Mg3Fe3As4 (P-43m)

Mg3Fe3As4 was modelled from Mg3Cu3As4 (P-43m; itself a randomly generated crystal) by replacing Cu by Ni, then replacing Ni by Fe.

Method
PBEsol: plane-wave DFT, gave the structure
PET-OMat-S: machine-learned potential, relaxed for itself

Computing times, on virtual CPUs of a shared Intel Xeon (Granite Rapids) server
Method | k-points | One run
PBEsol | 6×6×6 | 4.1 min on 2 CPUs
PET-OMat-S | n/a | under 1 s on 1 CPU
One run is the wall time to compute the 10-atom cell from scratch, at fixed geometry with those k-points, plus any analysis of its bands, orbitals and charges, which differs between methods.

The density of states is a broadened average over interpolated bands, and can be 20% or more from the value at the Fermi level itself. Bulk Mg3Fe3As4 was computed with parallel spins. At its relaxed geometry under PBEsol, the lower of two antiparallel starts ends about 30 meV per magnetic atom lower, so the moment, gap and stability given are not the ground state's.

Structure
data_Mg3Fe3As4
_symmetry_space_group_name_H-M 'P-43m'
_symmetry_Int_Tables_number 215
_cell_length_a 5.655
_cell_length_b 5.655
_cell_length_c 5.655
_cell_angle_alpha 90
_cell_angle_beta 90
_cell_angle_gamma 90
loop_
_atom_site_label
_atom_site_fract_x
_atom_site_fract_y
_atom_site_fract_z
Mg1 0 0 0.5
Fe1 0 0.5 0.5
As1 0.3057 0.3057 0.3057

Stability
At 0 K, PBEsol finds no imaginary vibration at the zone centre.

Properties
Property | PBEsol | PET-OMat-S
Formation energy (eV/atom) | −0.105 | −0.104
Spin moment per atom (μB) | 0.43 | n/a
Volume per atom (Å³) | 18.09 | 18.52
Bulk modulus (GPa) | n/a | 60
Density of states at E_F (states/eV per atom) | 0.64 | n/a
Highest phonon at Γ (cm⁻¹) | 306 | 292

It has no band gap in PBEsol, and the states at the Fermi level are mainly Fe d.